Relaxed structures from a DFT study of interstitial H in SiC (F-43m); 3C polytype

They can include metastable forms, forms that only their symmetry keeps from distorting, and reference structures, such as a clean host or a free molecule. Many lattices were held, and may come from another functional. Learned potentials proposed many of the starting structures, and made any amorphous part.

A supercell with the defect (45 C, 1 H and 45 Si atoms, charge +1), relaxed in r2SCAN:
91
Lattice="6.535 6.535 -4.3567 -6.535 4.3567 -6.535 -6.535 4.3567 6.535" pbc="T T T"
C -1.092 9.803 -9.801
Si -0.011 8.714 -8.712
Si -2.182 10.892 -8.712
C -1.09 7.624 -7.622
C -3.267 9.799 -7.625
C 1.071 9.797 -7.604
Si -4.357 6.545 -6.529
Si 0.018 6.552 -6.538
Si -2.179 8.715 -6.534
Si 2.179 8.718 -6.526
Si -4.362 10.882 -6.544
Si -0.014 10.894 -6.52
C -5.446 5.442 -5.439
C -1.069 5.458 -5.434
C -3.266 7.624 -5.445
C 1.095 7.628 -5.442
C -5.448 9.799 -5.447
C -1.094 9.8 -5.439
C -3.268 11.971 -5.448
C -5.445 14.152 -5.443
Si 0.02 4.357 -4.35
Si -6.543 6.54 -4.354
Si -2.182 6.542 -4.352
Si 2.183 6.536 -4.354
Si 6.526 6.532 -4.354
Si -4.357 8.714 -4.359
Si 0 8.714 -4.353
Si -6.549 10.88 -4.364
Si -2.181 10.883 -4.355
Si -4.409 12.989 -4.384
Si -4.408 4.384 -4.276
C -1.093 3.276 -3.277
C -7.627 5.446 -3.263
C -3.266 5.449 -3.258
C 1.094 5.446 -3.265
C -5.442 7.622 -3.27
C -1.09 7.622 -3.267
C 3.267 7.625 -3.266
C -7.628 9.797 -3.268
C -3.269 9.801 -3.267
C 1.086 9.805 -3.268
C -5.465 11.961 -3.261
Si -2.177 4.358 -2.169
Si 2.181 4.356 -2.178
Si -8.72 6.532 -2.185
Si -4.357 6.542 -2.169
Si 0 6.533 -2.178
Si -6.519 8.719 -2.193
Si -2.178 8.712 -2.178
Si 2.175 8.711 -2.18
Si -8.708 10.901 -2.189
Si -4.357 10.886 -2.18
C -1.089 1.09 -1.091
C -3.266 3.268 -1.087
C 1.09 3.264 -1.092
C -5.444 5.444 -1.088
C -1.087 5.444 -1.089
C -7.605 7.614 -1.099
C -3.266 7.626 -1.087
C 1.087 7.624 -1.091
C -9.79 9.798 -1.084
C -5.443 9.804 -1.088
C -1.091 9.807 -1.093
C -3.272 12.003 -1.109
Si -8.58 8.776 -0.061
Si -2.179 2.177 0.002
Si -4.355 4.356 0.003
Si -0.001 4.354 0
Si -6.518 6.532 0.002
Si -2.179 6.534 0
Si -4.351 8.715 0.001
Si -0.007 8.71 -0.007
Si -2.176 10.898 -0.005
H -10.262 8.361 0.338
C -1.09 3.266 1.088
C -3.267 5.445 1.089
C -7.63 5.457 1.081
C -9.865 7.633 1.082
C -5.441 7.625 1.09
C -1.091 7.624 1.087
C -3.267 9.81 1.084
Si -6.534 4.357 2.179
Si -2.181 4.353 2.175
Si -8.684 6.531 2.184
Si -4.351 6.533 2.178
Si -2.178 8.716 2.174
C -3.268 3.265 3.266
C -5.445 5.446 3.269
C -3.267 7.625 3.265
Si -4.355 4.349 4.345
Si -6.534 6.532 4.357

A supercell with the defect (45 C, 1 H and 45 Si atoms, charge +1), relaxed in HSE06:
91
Lattice="6.535 6.535 -4.3567 -6.535 4.3567 -6.535 -6.535 4.3567 6.535" pbc="T T T"
C -1.092 9.802 -9.802
Si -0.01 8.713 -8.713
Si -2.181 10.892 -8.713
C -1.089 7.624 -7.622
C -3.266 9.799 -7.625
C 1.072 9.796 -7.605
Si -4.355 6.545 -6.53
Si 0.017 6.55 -6.538
Si -2.178 8.715 -6.534
Si 2.179 8.718 -6.525
Si -4.362 10.881 -6.545
Si -0.013 10.894 -6.52
C -3.267 11.97 -5.45
C -5.444 5.441 -5.438
C -1.069 5.457 -5.435
C -3.266 7.624 -5.445
C 1.095 7.627 -5.442
C -5.447 9.799 -5.447
C -1.093 9.8 -5.44
C -5.444 14.152 -5.443
Si 0.02 4.358 -4.351
Si -6.541 6.54 -4.354
Si -2.18 6.542 -4.353
Si 2.183 6.536 -4.354
Si 6.526 6.532 -4.354
Si -4.356 8.714 -4.358
Si 0 8.713 -4.353
Si -6.548 10.88 -4.364
Si -2.181 10.883 -4.356
Si -4.406 12.988 -4.386
Si -4.406 4.386 -4.274
C -1.094 3.277 -3.278
C -7.626 5.445 -3.264
C -3.265 5.449 -3.257
C 1.094 5.446 -3.265
C -5.441 7.622 -3.27
C -1.089 7.622 -3.267
C 3.268 7.625 -3.266
C -7.628 9.797 -3.268
C -3.268 9.801 -3.267
C 1.086 9.806 -3.268
C -5.463 11.962 -3.261
Si -2.177 4.359 -2.168
Si 2.182 4.355 -2.179
Si -8.718 6.532 -2.185
Si -4.357 6.543 -2.169
Si 0.001 6.533 -2.178
Si -6.519 8.719 -2.193
Si -2.178 8.712 -2.178
Si 2.175 8.712 -2.18
Si -8.708 10.9 -2.188
Si -4.356 10.885 -2.18
C -1.088 1.09 -1.091
C -3.265 3.268 -1.087
C 1.09 3.264 -1.092
C -5.444 5.444 -1.088
C -1.087 5.444 -1.089
C -7.605 7.614 -1.1
C -3.265 7.626 -1.087
C 1.088 7.624 -1.091
C -9.79 9.797 -1.084
C -5.442 9.804 -1.088
C -1.091 9.807 -1.093
C -3.272 12.003 -1.109
Si -8.588 8.769 -0.055
Si -2.178 2.177 0.002
Si -4.355 4.356 0.003
Si 0 4.354 0
Si -6.518 6.532 0.001
Si -2.178 6.533 0
Si -4.351 8.715 0.001
Si -0.007 8.71 -0.007
Si -2.176 10.898 -0.006
H -10.308 8.366 0.352
C -1.089 3.266 1.088
C -3.266 5.444 1.089
C -7.631 5.458 1.08
C -9.859 7.641 1.073
C -5.44 7.625 1.09
C -1.091 7.624 1.087
C -3.267 9.81 1.084
Si -6.534 4.357 2.179
Si -2.18 4.353 2.175
Si -8.686 6.531 2.185
Si -4.351 6.533 2.178
Si -2.178 8.716 2.174
C -3.268 3.265 3.265
C -5.445 5.446 3.268
C -3.266 7.625 3.265
Si -4.354 4.35 4.345
Si -6.534 6.532 4.357

A supercell with the defect (45 C, 1 H and 45 Si atoms, charge +1), relaxed in PBEsol:
91
Lattice="6.535 6.535 -4.3567 -6.535 4.3567 -6.535 -6.535 4.3567 6.535" pbc="T T T"
C -1.091 9.802 -9.802
Si -0.007 8.714 -8.714
Si -2.18 10.892 -8.713
C -1.087 7.624 -7.624
C -3.265 9.798 -7.627
C 1.078 9.795 -7.607
Si -4.354 6.545 -6.532
Si 0.016 6.548 -6.538
Si -2.176 8.714 -6.536
Si 2.18 8.716 -6.523
Si -4.36 10.88 -6.547
Si -0.01 10.895 -6.522
C -3.261 11.966 -5.456
C -5.441 5.441 -5.438
C -1.069 5.457 -5.437
C -3.264 7.625 -5.446
C 1.095 7.627 -5.442
C -5.445 9.8 -5.447
C -1.09 9.799 -5.441
C -5.441 14.152 -5.443
Si 0.018 4.359 -4.354
Si -6.539 6.54 -4.354
Si -2.176 6.543 -4.355
Si 2.183 6.536 -4.354
Si 6.527 6.531 -4.354
Si -4.354 8.713 -4.359
Si 0.002 8.713 -4.354
Si -6.545 10.881 -4.364
Si -2.178 10.881 -4.357
Si -4.398 12.982 -4.395
Si -4.398 4.394 -4.266
C -1.097 3.277 -3.28
C -7.623 5.445 -3.266
C 1.094 5.446 -3.265
C -3.259 5.454 -3.253
C -5.44 7.622 -3.271
C -1.087 7.623 -3.267
C 3.268 7.626 -3.266
C -7.626 9.798 -3.268
C -3.266 9.801 -3.267
C 1.086 9.807 -3.268
C -5.457 11.964 -3.261
Si -2.174 4.359 -2.166
Si 2.183 4.355 -2.18
Si -8.714 6.534 -2.187
Si -4.356 6.545 -2.167
Si 0.002 6.533 -2.179
Si -6.52 8.718 -2.191
Si -2.176 8.712 -2.178
Si 2.176 8.713 -2.18
Si -8.708 10.898 -2.187
Si -4.355 10.883 -2.179
C -1.087 1.09 -1.091
C -3.264 3.268 -1.086
C 1.089 3.264 -1.093
C -5.442 5.444 -1.088
C -1.084 5.445 -1.088
C -7.605 7.616 -1.101
C -3.264 7.627 -1.086
C 1.089 7.624 -1.091
C -9.792 9.797 -1.085
C -5.442 9.803 -1.088
C -1.09 9.807 -1.093
C -3.273 11.999 -1.105
Si -2.177 2.177 0.003
Si -4.353 4.357 0.003
Si 0.002 4.354 0
Si -6.519 6.535 -0.001
Si -2.176 6.534 0.001
Si -4.351 8.715 0.002
Si -0.005 8.71 -0.008
Si -8.607 8.758 -0.045
Si -2.175 10.896 -0.004
H -10.429 8.346 0.377
C -1.087 3.266 1.088
C -3.265 5.445 1.089
C -7.635 5.46 1.08
C -5.44 7.625 1.09
C -1.088 7.625 1.088
C -9.841 7.655 1.057
C -3.266 9.81 1.085
Si -6.535 4.36 2.178
Si -2.178 4.354 2.175
Si -8.695 6.528 2.188
Si -4.351 6.534 2.177
Si -2.177 8.715 2.174
C -3.266 3.266 3.265
C -5.445 5.447 3.267
C -3.265 7.625 3.265
Si -4.353 4.352 4.345
Si -6.534 6.533 4.355

A supercell with the defect (45 C, 1 H and 45 Si atoms, charge +1), relaxed in RPBE:
91
Lattice="6.535 6.535 -4.3567 -6.535 4.3567 -6.535 -6.535 4.3567 6.535" pbc="T T T"
C -1.091 9.803 -9.802
Si -0.009 8.714 -8.713
Si -2.181 10.892 -8.713
C -1.088 7.624 -7.623
C -3.266 9.799 -7.626
C 1.074 9.795 -7.606
Si -4.355 6.544 -6.531
Si 0.017 6.549 -6.538
Si -2.178 8.714 -6.535
Si 2.18 8.717 -6.524
Si -4.361 10.881 -6.546
Si -0.012 10.895 -6.521
C -3.264 11.968 -5.453
C -5.443 5.441 -5.438
C -1.069 5.458 -5.435
C -3.265 7.624 -5.446
C 1.095 7.627 -5.442
C -5.446 9.8 -5.447
C -1.091 9.799 -5.441
C -5.443 14.152 -5.443
Si 0.019 4.359 -4.352
Si -6.541 6.54 -4.354
Si -2.178 6.543 -4.354
Si 2.183 6.536 -4.354
Si 6.526 6.532 -4.354
Si -4.355 8.714 -4.359
Si 0.001 8.713 -4.353
Si -6.547 10.88 -4.364
Si -2.179 10.882 -4.357
Si -4.403 12.984 -4.391
Si -4.402 4.39 -4.27
C -1.096 3.277 -3.279
C -7.625 5.445 -3.265
C 1.095 5.446 -3.265
C -3.261 5.452 -3.255
C -5.44 7.622 -3.27
C -1.088 7.623 -3.267
C 3.268 7.626 -3.266
C -7.627 9.797 -3.268
C -3.267 9.801 -3.267
C 1.086 9.807 -3.268
C -5.461 11.963 -3.26
Si -2.175 4.359 -2.167
Si 2.182 4.355 -2.179
Si -8.717 6.533 -2.186
Si -4.356 6.544 -2.168
Si 0.001 6.533 -2.178
Si -6.52 8.719 -2.192
Si -2.177 8.712 -2.178
Si 2.176 8.713 -2.18
Si -8.708 10.899 -2.187
Si -4.356 10.884 -2.18
C -1.088 1.091 -1.091
C -3.265 3.268 -1.087
C 1.089 3.264 -1.093
C -5.443 5.444 -1.088
C -1.085 5.445 -1.088
C -7.604 7.614 -1.101
C -3.264 7.627 -1.086
C 1.088 7.624 -1.091
C -9.791 9.797 -1.084
C -5.442 9.803 -1.088
C -1.091 9.807 -1.093
C -3.273 12.002 -1.107
Si -2.178 2.177 0.003
Si -4.354 4.356 0.003
Si 0.001 4.354 0
Si -6.518 6.533 0
Si -2.177 6.534 0
Si -4.351 8.715 0.002
Si -0.006 8.71 -0.008
Si -8.596 8.763 -0.05
Si -2.176 10.897 -0.005
H -10.359 8.358 0.359
C -1.088 3.266 1.088
C -3.266 5.445 1.089
C -7.633 5.459 1.08
C -9.849 7.648 1.065
C -5.44 7.625 1.09
C -1.09 7.625 1.087
C -3.266 9.81 1.084
Si -6.535 4.359 2.179
Si -2.179 4.354 2.175
Si -8.69 6.53 2.186
Si -4.351 6.533 2.178
Si -2.178 8.716 2.174
C -3.267 3.265 3.265
C -5.445 5.447 3.268
C -3.266 7.625 3.265
Si -4.354 4.351 4.346
Si -6.534 6.533 4.356
